Relaxed structures: Ibam SiS2(010) on Fm-3m RbF(100)

1 cell of SiS2(010) on 2 of RbF(100), with [100] along [001]; the film is strained by +1.1% and +0.1% in the plane and −0.5% along its normal. The learned potential PET-MAD placed the film on the substrate, for up to three pairs of terminations. DFT then relaxed up to 6 Å on each side of the interface, with the rest of the substrate held and the rest of the film rigid, and the same atoms of each slab alone.

The interface (14 F, 14 Rb, 16 S and 8 Si atoms), relaxed in r2SCAN+rVV10:
52
Lattice="3.9514 3.9514 0 -3.9514 3.9514 0 0 0 50.4" pbc="T T F"
Rb 0 0.001 6.933
Rb 0 3.952 6.933
F 1.975 1.975 6.986
F 1.975 5.926 6.986
F 0.001 0.005 9.707
Rb -1.966 1.984 9.738
F 0.001 3.956 9.707
Rb -1.966 5.936 9.738
Rb 0 0 12.533
F -1.976 1.976 12.533
F 1.976 1.976 12.533
Rb 0 3.951 12.533
F 0 0 15.327
Rb -1.976 1.976 15.327
Rb 1.976 1.976 15.327
F 0 3.951 15.327
Rb 0 0 18.121
F -1.976 1.976 18.121
F 1.976 1.976 18.121
Rb 0 3.951 18.121
Rb -1.984 1.996 20.926
Rb 1.971 1.993 20.909
F -0.006 3.97 20.933
F -0.007 0.022 20.959
Rb -0.003 0.03 23.732
F -1.982 2.004 23.723
F 1.97 2.006 23.681
Rb -0.004 3.978 23.689
S 0.042 2.175 26.867
S -0.306 5.764 26.867
Si 1.844 1.994 27.997
Si -0.13 3.971 28.012
S 1.683 3.802 29.133
S -1.943 4.14 29.135
S -0.291 1.831 31.644
S 0.034 6.111 31.643
Si 3.821 3.969 32.764
Si 1.848 5.948 32.762
S -2.273 3.805 33.888
S 2.009 4.137 33.881
S 0.034 2.159 36.364
S -0.291 5.783 36.364
Si 1.848 1.997 37.483
Si -0.13 3.969 37.485
S 1.679 3.805 38.609
S -1.943 4.137 38.601
S -0.304 1.82 41.163
S 0.04 6.115 41.163
Si 3.818 3.967 42.296
Si 1.843 5.942 42.295
S -2.293 3.783 43.446
S 2.021 4.146 43.439

The strained slab of Ibam SiS2(010) alone (16 S and 8 Si atoms), relaxed in r2SCAN+rVV10:
24
Lattice="3.9514 3.9514 0 -3.9514 3.9514 0 0 0 30.24" pbc="T T F"
S 0.049 2.17 6.804
S -0.314 5.757 6.797
Si 1.846 1.991 7.948
Si -0.13 3.966 7.949
S 1.676 3.796 9.081
S -1.934 4.138 9.082
S -0.29 1.829 11.64
S 0.035 6.108 11.639
Si 3.822 3.967 12.76
Si 1.849 5.946 12.758
S -2.272 3.803 13.885
S 2.01 4.135 13.877
S 0.035 2.157 16.36
S -0.29 5.78 16.361
Si 1.849 1.995 17.479
Si -0.129 3.967 17.481
S 1.68 3.803 18.605
S -1.942 4.135 18.598
S -0.303 1.817 21.16
S 0.041 6.112 21.159
Si 3.819 3.964 22.292
Si 1.844 5.939 22.291
S -2.292 3.781 23.443
S 2.022 4.143 23.435
